Relaxed structures from a DFT study of P on S's site in free-standing monolayer GaS

They can include metastable forms and reference structures, such as a clean host or a free molecule. Learned potentials proposed many of the starting structures, and made any amorphous part.

A slab (Ga72PS71, charge +2, net moment 1 μB), relaxed in r2SCAN+rVV10:
144
Lattice="21.4627 0 0 -10.7314 18.5873 0 0 0 21" pbc="T T F"
S 7.157 2.064 8.196
S 10.729 2.065 8.189
S 14.302 2.065 8.185
S 17.869 2.065 8.242
S -1.794 5.182 8.245
S 5.37 5.165 8.2
S 8.939 5.157 8.219
S 12.52 5.158 8.212
S 16.093 5.168 8.188
S -3.579 8.267 8.19
S 0 8.263 8.204
S 3.579 8.266 8.194
S 7.147 8.262 8.216
S 10.73 8.262 8.244
S 14.314 8.264 8.212
S -5.366 11.361 8.19
S -1.794 11.354 8.22
S 1.792 11.354 8.221
S 5.365 11.359 8.188
S 8.938 11.364 8.212
S 12.523 11.365 8.215
S -7.151 14.455 8.193
S -3.586 14.458 8.219
S -0.003 14.458 8.247
S 3.583 14.457 8.217
S 7.152 14.454 8.188
S 10.732 14.452 8.193
S -5.366 17.555 8.205
S -1.794 17.561 8.216
S 1.789 17.561 8.214
S 5.364 17.555 8.196
S 0.001 2.069 8.34
S 3.594 2.063 8.256
S 1.795 5.181 8.251
S -8.932 17.543 8.262
S 8.934 17.544 8.254
Ga 7.149 0.009 9.285
Ga 10.729 0.012 9.276
Ga 14.312 0.011 9.275
Ga 1.832 3.126 9.284
Ga 5.407 3.117 9.295
Ga 8.946 3.084 9.278
Ga 12.514 3.085 9.272
Ga 16.055 3.118 9.281
Ga 19.628 3.127 9.278
Ga -0.001 6.227 9.303
Ga 3.614 6.223 9.291
Ga 7.152 6.197 9.28
Ga 10.731 6.18 9.272
Ga 14.31 6.196 9.272
Ga 17.848 6.223 9.285
Ga -5.358 9.305 9.275
Ga -1.796 9.284 9.282
Ga 1.794 9.284 9.283
Ga 5.357 9.306 9.277
Ga 8.927 9.303 9.274
Ga 12.534 9.303 9.272
Ga -7.141 12.395 9.277
Ga -3.59 12.388 9.279
Ga -0.002 12.377 9.276
Ga 3.59 12.386 9.277
Ga 7.14 12.394 9.274
Ga 10.73 12.393 9.276
Ga 8.939 15.443 9.287
Ga 12.524 15.442 9.292
Ga -5.377 15.491 9.285
Ga -1.805 15.5 9.278
Ga 1.801 15.499 9.273
Ga 5.378 15.491 9.276
Ga 10.731 18.545 9.283
Ga -7.125 18.574 9.31
Ga 7.124 18.576 9.298
Ga 7.152 0.008 11.726
Ga 10.729 0.012 11.716
Ga 14.31 0.01 11.716
Ga 5.422 3.116 11.728
Ga 8.952 3.084 11.718
Ga 12.51 3.085 11.712
Ga 16.04 3.116 11.714
Ga -0.002 6.223 11.735
Ga 3.62 6.236 11.724
Ga 7.154 6.198 11.722
Ga 10.731 6.181 11.716
Ga 14.307 6.197 11.714
Ga 17.842 6.235 11.718
Ga -5.36 9.308 11.715
Ga -1.797 9.286 11.722
Ga 1.794 9.286 11.723
Ga 5.359 9.31 11.717
Ga 8.928 9.303 11.717
Ga 12.533 9.302 11.716
Ga -7.139 12.39 11.717
Ga -3.589 12.387 11.719
Ga -0.002 12.377 11.721
Ga 3.589 12.386 11.717
Ga 7.138 12.39 11.714
Ga 10.729 12.389 11.718
Ga 8.93 15.429 11.719
Ga 12.532 15.428 11.724
Ga -5.375 15.488 11.726
Ga -1.804 15.499 11.721
Ga 1.801 15.499 11.717
Ga 5.376 15.489 11.717
Ga -7.128 18.575 11.742
Ga 7.127 18.577 11.729
Ga 1.872 3.149 11.788
Ga 19.588 3.148 11.781
Ga 10.73 18.492 11.794
P -0.003 2.068 12.513
S 10.731 8.262 12.744
S 0 14.458 12.748
S 3.637 2.069 12.79
S 7.176 2.064 12.815
S 10.732 2.065 12.803
S 14.287 2.065 12.804
S 17.822 2.069 12.781
S -1.822 5.215 12.784
S 1.819 5.217 12.787
S 5.379 5.172 12.811
S 8.944 5.159 12.777
S 12.52 5.158 12.773
S 16.083 5.17 12.802
S -3.589 8.279 12.809
S -0.001 8.274 12.808
S 3.587 8.281 12.812
S 7.15 8.266 12.78
S 14.312 8.264 12.776
S -5.366 11.358 12.804
S -1.793 11.358 12.779
S 1.792 11.359 12.777
S 5.366 11.36 12.805
S 8.936 11.362 12.778
S 12.524 11.36 12.777
S -7.143 14.438 12.814
S 7.141 14.439 12.807
S 10.729 14.44 12.808
S -3.581 14.455 12.783
S 3.581 14.456 12.774
S -8.915 17.498 12.784
S -5.354 17.548 12.815
S 5.353 17.55 12.802
S 8.91 17.5 12.779
S -1.788 17.559 12.784
S 1.788 17.56 12.777

A slab (Ga72PS71, charge +1), relaxed in r2SCAN+rVV10:
144
Lattice="21.4627 0 0 -10.7314 18.5873 0 0 0 21" pbc="T T F"
S 7.161 2.063 8.2
S 10.732 2.064 8.197
S 14.304 2.063 8.195
S 5.374 5.166 8.199
S 8.946 5.163 8.197
S 12.519 5.163 8.197
S 16.091 5.168 8.192
S -3.577 8.267 8.198
S 0.001 8.265 8.206
S 3.579 8.267 8.199
S 7.156 8.262 8.197
S 10.732 8.261 8.191
S 14.309 8.263 8.197
S -5.363 11.36 8.198
S -1.787 11.358 8.206
S 1.789 11.358 8.205
S 5.366 11.359 8.197
S 8.943 11.357 8.196
S 12.522 11.357 8.196
S 10.734 14.448 8.195
S -7.148 14.453 8.197
S -3.576 14.458 8.205
S 0.001 14.457 8.199
S 3.579 14.457 8.204
S 7.151 14.453 8.195
S -5.361 17.553 8.206
S -1.788 17.554 8.204
S 1.79 17.555 8.204
S 5.363 17.552 8.201
S 3.596 2.062 8.255
S 17.871 2.063 8.262
S -1.792 5.179 8.264
S 1.796 5.179 8.255
S -8.93 17.542 8.262
S 8.935 17.543 8.261
S 0.004 2.066 8.352
Ga 7.164 0.001 9.282
Ga 10.732 0.001 9.276
Ga 14.302 0.002 9.279
Ga 1.839 3.126 9.292
Ga 5.411 3.119 9.294
Ga 8.952 3.101 9.274
Ga 12.513 3.101 9.272
Ga 16.05 3.122 9.289
Ga 19.635 3.122 9.291
Ga 0.005 6.234 9.308
Ga 3.619 6.224 9.292
Ga 7.168 6.202 9.276
Ga 10.732 6.2 9.27
Ga 14.298 6.202 9.273
Ga 17.842 6.225 9.291
Ga -1.792 9.3 9.283
Ga 1.795 9.3 9.282
Ga 5.374 9.299 9.273
Ga 8.948 9.291 9.27
Ga 12.517 9.291 9.27
Ga 16.092 9.299 9.273
Ga -3.577 12.391 9.277
Ga 0.001 12.395 9.278
Ga 3.58 12.391 9.276
Ga 7.154 12.383 9.271
Ga 10.733 12.378 9.273
Ga 14.311 12.383 9.273
Ga 8.941 15.437 9.29
Ga 12.526 15.437 9.292
Ga -5.362 15.482 9.282
Ga -1.784 15.488 9.279
Ga 1.787 15.488 9.278
Ga 5.365 15.482 9.279
Ga 10.735 18.539 9.293
Ga -7.119 18.571 9.309
Ga 7.121 18.566 9.305
Ga 7.168 0 11.722
Ga 10.732 0 11.714
Ga 14.298 0.001 11.719
Ga 5.427 3.119 11.726
Ga 8.956 3.102 11.713
Ga 12.508 3.101 11.711
Ga 16.033 3.122 11.72
Ga 0.004 6.232 11.739
Ga 3.626 6.237 11.724
Ga 7.17 6.204 11.716
Ga 10.732 6.202 11.708
Ga 14.294 6.205 11.713
Ga 17.834 6.239 11.722
Ga -1.794 9.303 11.722
Ga 1.796 9.304 11.722
Ga 5.376 9.303 11.712
Ga 8.949 9.291 11.708
Ga 12.516 9.291 11.708
Ga 16.088 9.303 11.712
Ga -3.576 12.392 11.715
Ga 0.001 12.396 11.716
Ga 3.579 12.391 11.713
Ga 7.152 12.379 11.71
Ga 10.732 12.374 11.714
Ga 14.313 12.379 11.712
Ga 8.932 15.423 11.721
Ga 12.533 15.423 11.723
Ga -5.359 15.479 11.722
Ga -1.783 15.487 11.716
Ga 1.786 15.487 11.715
Ga 5.362 15.479 11.719
Ga -7.121 18.572 11.739
Ga 7.123 18.567 11.736
Ga 1.878 3.148 11.791
Ga 19.592 3.146 11.798
Ga 10.733 18.489 11.799
P 0.003 2.066 12.52
S 3.642 2.067 12.791
S 7.182 2.063 12.803
S 10.732 2.065 12.79
S 14.283 2.064 12.802
S 17.82 2.066 12.779
S -1.822 5.22 12.783
S 1.823 5.217 12.789
S 5.386 5.175 12.806
S 8.95 5.165 12.788
S 12.515 5.165 12.785
S 16.077 5.175 12.807
S -3.588 8.284 12.803
S 0.001 8.281 12.809
S 3.59 8.285 12.803
S 7.16 8.266 12.787
S 10.732 8.261 12.789
S 14.304 8.265 12.786
S -5.364 11.359 12.79
S -1.787 11.364 12.791
S 1.79 11.364 12.791
S 5.367 11.36 12.789
S 8.942 11.353 12.785
S 12.523 11.353 12.786
S -7.138 14.434 12.803
S 7.14 14.435 12.801
S 10.732 14.434 12.806
S -3.572 14.455 12.792
S 0.002 14.457 12.795
S 3.575 14.455 12.789
S -8.909 17.497 12.784
S -5.348 17.545 12.808
S 5.349 17.545 12.807
S 8.912 17.497 12.783
S -1.783 17.552 12.792
S 1.786 17.553 12.789

A slab (Ga72PS71, net moment 1 μB), relaxed in r2SCAN+rVV10:
144
Lattice="21.4627 0 0 -10.7314 18.5873 0 0 0 21" pbc="T T F"
S 3.582 2.063 8.221
S 7.157 2.064 8.199
S 10.732 2.064 8.194
S 14.307 2.064 8.195
S 17.884 2.064 8.223
S -1.788 5.166 8.222
S 1.79 5.167 8.221
S 5.366 5.163 8.2
S 8.944 5.163 8.195
S 12.52 5.163 8.194
S 16.097 5.163 8.198
S -3.577 8.264 8.196
S 0.001 8.258 8.208
S 3.578 8.264 8.196
S 7.155 8.261 8.194
S 10.732 8.261 8.193
S 14.309 8.262 8.194
S -5.364 11.36 8.194
S -1.788 11.359 8.199
S 1.788 11.359 8.198
S 5.365 11.36 8.193
S 8.944 11.359 8.194
S 12.521 11.359 8.195
S -7.151 14.455 8.198
S -3.577 14.458 8.2
S 0 14.457 8.197
S 3.578 14.458 8.198
S 7.153 14.456 8.196
S 10.732 14.457 8.2
S -8.939 17.553 8.225
S -5.368 17.556 8.211
S -1.789 17.554 8.2
S 1.79 17.555 8.198
S 5.369 17.557 8.208
S 8.941 17.553 8.223
S 0.001 2.065 8.315
Ga 3.582 -0.001 9.298
Ga 7.157 0.001 9.278
Ga 10.732 0 9.272
Ga 14.307 0.002 9.275
Ga 1.822 3.116 9.317
Ga 5.378 3.101 9.282
Ga 8.946 3.098 9.27
Ga 12.518 3.098 9.268
Ga 16.085 3.102 9.279
Ga 19.645 3.116 9.32
Ga 0.001 6.2 9.295
Ga 3.587 6.205 9.28
Ga 7.157 6.197 9.271
Ga 10.732 6.197 9.269
Ga 14.307 6.197 9.269
Ga 17.877 6.205 9.279
Ga -5.367 9.296 9.269
Ga -1.79 9.295 9.275
Ga 1.792 9.295 9.275
Ga 5.368 9.296 9.268
Ga 8.944 9.293 9.268
Ga 12.52 9.293 9.268
Ga -7.152 12.389 9.27
Ga -3.577 12.391 9.272
Ga 0.001 12.392 9.272
Ga 3.578 12.391 9.27
Ga 7.154 12.389 9.268
Ga 10.732 12.389 9.271
Ga -5.365 15.487 9.278
Ga -1.788 15.489 9.273
Ga 1.789 15.489 9.272
Ga 5.366 15.487 9.275
Ga 8.94 15.477 9.28
Ga 12.524 15.477 9.282
Ga 7.151 18.585 9.296
Ga 10.732 18.552 9.322
Ga 7.161 0.001 11.716
Ga 10.732 0 11.709
Ga 14.303 0.001 11.713
Ga 5.393 3.101 11.717
Ga 8.951 3.099 11.708
Ga 12.512 3.099 11.706
Ga 16.069 3.102 11.714
Ga 0.001 6.201 11.731
Ga 3.595 6.219 11.715
Ga 7.161 6.199 11.708
Ga 10.732 6.198 11.706
Ga 14.303 6.199 11.707
Ga 17.868 6.218 11.714
Ga -5.37 9.3 11.706
Ga -1.792 9.298 11.713
Ga 1.793 9.299 11.713
Ga 5.371 9.3 11.706
Ga 8.945 9.293 11.706
Ga 12.519 9.293 11.706
Ga -7.151 12.384 11.708
Ga -3.577 12.391 11.71
Ga 0.001 12.393 11.709
Ga 3.578 12.391 11.708
Ga 7.152 12.384 11.706
Ga 10.732 12.385 11.708
Ga -5.363 15.484 11.716
Ga -1.786 15.489 11.71
Ga 1.788 15.489 11.709
Ga 5.364 15.484 11.713
Ga 8.932 15.463 11.715
Ga 12.531 15.462 11.717
Ga -7.148 18.585 11.735
Ga 7.15 18.584 11.732
Ga 1.837 3.125 11.778
Ga 19.627 3.125 11.782
Ga 10.732 18.533 11.783
P 0.001 2.066 12.678
S 3.631 2.066 12.807
S 7.176 2.065 12.791
S 10.732 2.065 12.784
S 14.287 2.065 12.789
S 17.831 2.065 12.804
S -1.815 5.211 12.804
S 1.816 5.21 12.804
S 5.377 5.17 12.787
S 8.947 5.165 12.781
S 12.517 5.164 12.78
S 16.086 5.17 12.786
S -3.587 8.28 12.789
S 0.001 8.274 12.789
S 3.588 8.28 12.789
S 7.158 8.264 12.78
S 10.732 8.261 12.781
S 14.306 8.264 12.78
S -5.365 11.359 12.784
S -1.788 11.363 12.784
S 1.789 11.363 12.784
S 5.366 11.359 12.783
S 8.942 11.355 12.781
S 12.521 11.355 12.781
S -7.143 14.438 12.792
S 7.143 14.438 12.789
S 10.731 14.444 12.788
S -3.572 14.454 12.786
S 0.001 14.457 12.784
S 3.574 14.454 12.783
S -8.915 17.507 12.806
S -5.354 17.548 12.792
S 5.354 17.548 12.79
S 8.915 17.507 12.806
S -1.784 17.552 12.786
S 1.786 17.552 12.784

A slab (Ga72PS71, charge +1), relaxed in HSE06:
144
Lattice="21.5908 0 0 -10.7954 18.6982 0 0 0 21" pbc="T T F"
S 3.616 2.074 8.24
S 7.203 2.076 8.192
S 10.796 2.076 8.192
S 14.389 2.076 8.196
S 1.805 5.21 8.243
S 5.405 5.198 8.188
S 8.999 5.194 8.19
S 12.593 5.194 8.192
S 16.186 5.198 8.191
S -3.599 8.316 8.194
S 0 8.314 8.2
S 3.6 8.317 8.194
S 7.198 8.312 8.19
S 10.796 8.31 8.185
S 14.393 8.312 8.191
S -5.396 11.427 8.191
S -1.799 11.426 8.2
S 1.799 11.427 8.201
S 5.397 11.428 8.193
S 8.995 11.425 8.191
S 12.596 11.425 8.191
S -7.192 14.539 8.193
S -3.598 14.544 8.2
S 0.001 14.543 8.197
S 3.6 14.544 8.203
S 7.193 14.54 8.197
S 10.795 14.535 8.19
S -8.986 17.648 8.25
S -5.394 17.658 8.2
S -1.799 17.659 8.2
S 1.801 17.66 8.203
S 5.395 17.658 8.204
S 0.002 2.079 8.323
S 17.978 2.075 8.257
S -1.804 5.209 8.253
S 8.986 17.649 8.254
Ga 7.206 0.001 9.267
Ga 10.795 0.002 9.265
Ga 14.386 0.002 9.272
Ga 1.843 3.141 9.26
Ga 5.441 3.138 9.273
Ga 9.005 3.12 9.258
Ga 12.586 3.12 9.261
Ga 16.148 3.141 9.28
Ga 19.758 3.138 9.266
Ga 7.209 6.24 9.258
Ga 10.795 6.237 9.256
Ga 14.382 6.24 9.26
Ga 0.003 6.27 9.292
Ga 3.639 6.259 9.274
Ga 17.949 6.261 9.278
Ga 9 9.347 9.256
Ga 12.591 9.347 9.256
Ga -1.804 9.356 9.269
Ga 1.805 9.356 9.268
Ga 5.406 9.355 9.259
Ga 16.186 9.355 9.259
Ga -3.6 12.465 9.263
Ga 0 12.468 9.266
Ga 3.6 12.465 9.265
Ga 7.196 12.457 9.261
Ga 10.796 12.451 9.26
Ga 14.395 12.456 9.259
Ga 8.995 15.532 9.279
Ga 12.598 15.531 9.276
Ga -5.395 15.574 9.268
Ga -1.797 15.581 9.265
Ga 1.797 15.58 9.267
Ga 5.395 15.575 9.272
Ga -7.164 18.683 9.29
Ga 7.165 18.679 9.298
Ga 10.797 18.657 9.264
Ga 7.209 0 11.731
Ga 10.795 0.001 11.726
Ga 14.382 0.001 11.736
Ga 5.458 3.138 11.729
Ga 9.01 3.121 11.722
Ga 12.581 3.12 11.724
Ga 16.129 3.141 11.736
Ga 7.213 6.242 11.722
Ga 10.795 6.238 11.718
Ga 14.377 6.242 11.725
Ga 0.002 6.268 11.745
Ga 3.647 6.274 11.73
Ga 17.939 6.276 11.734
Ga 9.001 9.346 11.718
Ga 12.59 9.346 11.718
Ga -1.805 9.359 11.732
Ga 1.806 9.359 11.732
Ga 5.408 9.358 11.722
Ga 16.183 9.359 11.723
Ga 10.795 12.446 11.724
Ga -3.599 12.465 11.725
Ga 0 12.47 11.727
Ga 3.6 12.465 11.727
Ga 7.194 12.452 11.724
Ga 14.397 12.452 11.722
Ga 8.985 15.516 11.735
Ga 12.607 15.515 11.732
Ga -5.392 15.572 11.731
Ga -1.796 15.58 11.727
Ga 1.796 15.58 11.728
Ga 5.392 15.572 11.736
Ga -7.165 18.682 11.743
Ga 1.903 3.175 11.789
Ga 19.693 3.174 11.806
Ga 10.796 18.581 11.801
Ga 7.165 18.679 11.75
P 0.003 2.078 12.472
S 3.66 2.08 12.79
S 7.222 2.077 12.801
S 10.794 2.078 12.794
S 14.367 2.077 12.808
S 17.928 2.08 12.792
S -1.832 5.25 12.79
S 1.832 5.245 12.79
S 5.418 5.205 12.804
S 9.002 5.196 12.787
S 12.587 5.197 12.788
S 16.171 5.207 12.811
S -3.611 8.334 12.805
S 0 8.328 12.809
S 3.61 8.332 12.802
S 7.202 8.314 12.787
S 10.795 8.31 12.788
S 14.388 8.315 12.788
S -5.398 11.427 12.793
S -1.799 11.431 12.793
S 1.8 11.431 12.794
S 5.398 11.426 12.794
S 8.995 11.419 12.788
S 12.596 11.42 12.788
S -7.182 14.521 12.804
S -3.595 14.541 12.793
S 0 14.543 12.796
S 3.594 14.54 12.796
S 7.184 14.521 12.806
S 10.796 14.518 12.809
S -8.965 17.603 12.789
S 8.967 17.604 12.792
S -5.383 17.651 12.808
S -1.796 17.657 12.794
S 1.794 17.657 12.795
S 5.382 17.65 12.815

A slab (Ga72PS71, charge -1), relaxed in r2SCAN+rVV10:
144
Lattice="21.4627 0 0 -10.7314 18.5873 0 0 0 21" pbc="T T F"
S 3.563 2.068 8.102
S 7.151 2.065 8.072
S 10.732 2.065 8.066
S 14.313 2.064 8.071
S 17.902 2.067 8.106
S -1.782 5.149 8.106
S 1.783 5.149 8.108
S 5.36 5.159 8.074
S 8.942 5.162 8.064
S 12.523 5.162 8.065
S 16.103 5.16 8.075
S -3.574 8.259 8.071
S 0.001 8.254 8.082
S 3.575 8.259 8.07
S 7.153 8.259 8.064
S 10.732 8.261 8.061
S 14.311 8.26 8.065
S -5.365 11.359 8.065
S -1.788 11.357 8.069
S 1.789 11.357 8.07
S 5.366 11.359 8.064
S 8.944 11.361 8.064
S 12.52 11.361 8.065
S -7.154 14.46 8.07
S -3.578 14.458 8.069
S 0 14.457 8.068
S 3.579 14.458 8.07
S 7.156 14.46 8.071
S 10.732 14.464 8.075
S -8.952 17.567 8.108
S -5.372 17.559 8.084
S -1.789 17.556 8.069
S 1.791 17.556 8.07
S 5.373 17.559 8.084
S 8.952 17.567 8.105
S 0.001 2.066 8.154
Ga 7.149 0.001 9.149
Ga 10.732 0 9.141
Ga 14.315 0.001 9.149
Ga 8.939 3.096 9.14
Ga 12.525 3.095 9.14
Ga 7.147 6.191 9.14
Ga 10.732 6.194 9.135
Ga 14.317 6.191 9.141
Ga -5.36 9.292 9.139
Ga -1.786 9.288 9.148
Ga 1.787 9.288 9.148
Ga 5.362 9.292 9.138
Ga 8.941 9.295 9.135
Ga 12.522 9.295 9.135
Ga -7.153 12.397 9.139
Ga -3.576 12.392 9.14
Ga 0.001 12.39 9.141
Ga 3.578 12.392 9.14
Ga 7.154 12.396 9.139
Ga 10.731 12.401 9.141
Ga -5.369 15.494 9.148
Ga -1.79 15.491 9.142
Ga 1.791 15.491 9.142
Ga 5.37 15.494 9.148
Ga 3.566 0.008 9.181
Ga 17.897 0.006 9.181
Ga 5.353 3.091 9.157
Ga 16.11 3.091 9.157
Ga -3.565 6.188 9.157
Ga -0.001 6.185 9.181
Ga 3.568 6.19 9.157
Ga -8.942 15.502 9.157
Ga 8.944 15.503 9.157
Ga -0.002 0.005 9.265
Ga -1.783 3.096 9.264
Ga 1.789 3.097 9.262
Ga 3.571 0.007 11.62
Ga 7.155 0.001 11.586
Ga 10.732 0 11.578
Ga 14.31 0.001 11.586
Ga 17.895 0.002 11.62
Ga 5.358 3.09 11.592
Ga 8.943 3.096 11.576
Ga 12.521 3.095 11.576
Ga 16.105 3.091 11.592
Ga -3.566 6.194 11.592
Ga 0 6.188 11.62
Ga 3.566 6.193 11.592
Ga 7.148 6.192 11.577
Ga 10.732 6.195 11.571
Ga 14.316 6.192 11.578
Ga -5.363 9.295 11.575
Ga -1.788 9.293 11.586
Ga 1.789 9.292 11.586
Ga 5.363 9.295 11.575
Ga 8.942 9.294 11.571
Ga 12.521 9.294 11.571
Ga -7.152 12.393 11.575
Ga -3.577 12.392 11.577
Ga 0 12.392 11.578
Ga 3.577 12.392 11.577
Ga 7.152 12.393 11.575
Ga 10.731 12.399 11.577
Ga -8.938 15.498 11.592
Ga -5.367 15.489 11.586
Ga -1.788 15.49 11.578
Ga 1.789 15.49 11.578
Ga 5.367 15.49 11.586
Ga 8.94 15.5 11.592
Ga 0 0.107 11.715
Ga -1.697 3.045 11.715
Ga 1.694 3.04 11.712
S 10.732 2.065 12.65
S 8.946 5.165 12.646
S 12.518 5.164 12.646
S 7.157 8.263 12.645
S 10.732 8.261 12.644
S 14.307 8.263 12.646
S -5.365 11.359 12.649
S 5.366 11.359 12.649
S 8.943 11.356 12.646
S 12.521 11.356 12.646
S 3.616 2.063 12.689
S 7.17 2.065 12.657
S 14.294 2.066 12.658
S 17.847 2.063 12.686
S -1.806 5.198 12.686
S 1.806 5.197 12.683
S 5.372 5.166 12.657
S 16.092 5.167 12.658
S -3.584 8.275 12.657
S 0 8.281 12.667
S 3.585 8.275 12.657
S -1.789 11.365 12.652
S 1.789 11.365 12.652
S -7.146 14.443 12.658
S 7.147 14.443 12.657
S -3.572 14.454 12.653
S 0.001 14.457 12.651
S 3.573 14.454 12.653
S 10.732 14.45 12.658
S -8.921 17.522 12.684
S -5.349 17.545 12.664
S 5.35 17.545 12.665
S 8.921 17.521 12.688
S -1.782 17.552 12.654
S 1.784 17.552 12.653
P -0.001 2.066 12.939

A slab (Ga72PS71, charge -2, net moment 1 μB), relaxed in r2SCAN+rVV10:
144
Lattice="21.4627 0 0 -10.7314 18.5873 0 0 0 21" pbc="T T F"
S 3.56 2.069 8.108
S 7.15 2.064 8.074
S 10.729 2.066 8.066
S 14.312 2.067 8.073
S 17.899 2.069 8.11
S -1.785 5.151 8.115
S 1.782 5.15 8.107
S 5.359 5.161 8.084
S 8.94 5.161 8.065
S 12.52 5.163 8.073
S 16.102 5.16 8.079
S -3.575 8.26 8.074
S -0.001 8.255 8.089
S 3.573 8.261 8.074
S 7.15 8.262 8.066
S 10.732 8.263 8.061
S 14.308 8.262 8.066
S -5.365 11.361 8.071
S -1.789 11.355 8.07
S 1.786 11.36 8.074
S 5.364 11.359 8.064
S 8.941 11.362 8.073
S 12.519 11.361 8.065
S -7.156 14.461 8.074
S -3.582 14.461 8.07
S 0.002 14.459 8.068
S 3.576 14.46 8.072
S 7.156 14.462 8.071
S 10.729 14.465 8.077
S -8.953 17.567 8.114
S -5.374 17.559 8.089
S -1.791 17.554 8.075
S 1.789 17.555 8.073
S 5.369 17.558 8.091
S 8.951 17.567 8.108
S -0.001 2.067 8.159
Ga 10.735 0.004 9.148
Ga 8.938 3.096 9.141
Ga 12.52 3.09 9.146
Ga 7.156 6.198 9.148
Ga 10.721 6.203 9.142
Ga 14.318 6.198 9.146
Ga -5.365 9.289 9.146
Ga 5.36 9.294 9.141
Ga 8.942 9.285 9.142
Ga 12.519 9.296 9.137
Ga -3.568 12.398 9.148
Ga -0.011 12.397 9.149
Ga 3.583 12.393 9.147
Ga 7.145 12.399 9.145
Ga 10.736 12.4 9.147
Ga 14.302 12.397 9.145
Ga -1.79 15.479 9.149
Ga 1.788 15.49 9.144
Ga 3.571 0.01 9.186
Ga 7.148 0.003 9.155
Ga 14.306 0.007 9.156
Ga 17.894 0.006 9.185
Ga 5.356 3.09 9.163
Ga 16.105 3.092 9.16
Ga -3.574 6.196 9.164
Ga 0.004 6.188 9.186
Ga 3.562 6.194 9.163
Ga -1.788 9.291 9.152
Ga 1.788 9.29 9.155
Ga -8.945 15.494 9.163
Ga -5.37 15.493 9.152
Ga 5.371 15.484 9.155
Ga 8.941 15.502 9.159
Ga -0.003 0.003 9.267
Ga -1.788 3.095 9.268
Ga 1.787 3.099 9.265
Ga 3.572 0.008 11.623
Ga 7.152 0.003 11.589
Ga 10.735 0.004 11.579
Ga 14.302 0.007 11.589
Ga 17.893 0.006 11.622
Ga 5.36 3.087 11.595
Ga 8.942 3.096 11.581
Ga 12.517 3.09 11.579
Ga 16.101 3.09 11.597
Ga -3.574 6.2 11.595
Ga 0.004 6.19 11.623
Ga 3.563 6.199 11.595
Ga 7.157 6.199 11.578
Ga 10.721 6.203 11.573
Ga 14.316 6.199 11.578
Ga -5.366 9.292 11.578
Ga -1.791 9.295 11.593
Ga 1.789 9.294 11.589
Ga 5.362 9.298 11.581
Ga 8.943 9.284 11.573
Ga 12.519 9.295 11.577
Ga -3.568 12.398 11.579
Ga -0.01 12.398 11.581
Ga 3.583 12.394 11.579
Ga 7.143 12.396 11.578
Ga 10.737 12.399 11.578
Ga 14.304 12.394 11.577
Ga -8.94 15.492 11.594
Ga -5.367 15.489 11.592
Ga -1.789 15.478 11.581
Ga 1.787 15.49 11.585
Ga 5.368 15.481 11.588
Ga 8.937 15.5 11.597
Ga -0.004 0.108 11.715
Ga -1.697 3.043 11.716
Ga 1.696 3.047 11.717
S 12.515 5.166 12.646
S 8.941 11.357 12.645
S 3.615 2.065 12.692
S 7.17 2.066 12.663
S 10.728 2.067 12.657
S 14.292 2.068 12.666
S 17.845 2.064 12.691
S -1.808 5.2 12.687
S 1.806 5.199 12.694
S 5.371 5.168 12.656
S 8.944 5.163 12.653
S 16.089 5.167 12.662
S -3.586 8.277 12.664
S -0.001 8.282 12.669
S 3.585 8.278 12.662
S 7.153 8.265 12.653
S 10.733 8.264 12.653
S 14.304 8.265 12.653
S -5.366 11.361 12.651
S -1.79 11.363 12.663
S 1.788 11.368 12.657
S 5.365 11.358 12.658
S 12.52 11.355 12.653
S -7.147 14.443 12.663
S 7.148 14.444 12.665
S -3.576 14.456 12.663
S 0.002 14.459 12.661
S 3.571 14.455 12.659
S 10.729 14.451 12.662
S -8.923 17.522 12.686
S -5.351 17.545 12.67
S 5.348 17.545 12.666
S 8.92 17.522 12.692
S -1.784 17.552 12.657
S 1.782 17.552 12.659
P 0 2.067 12.939
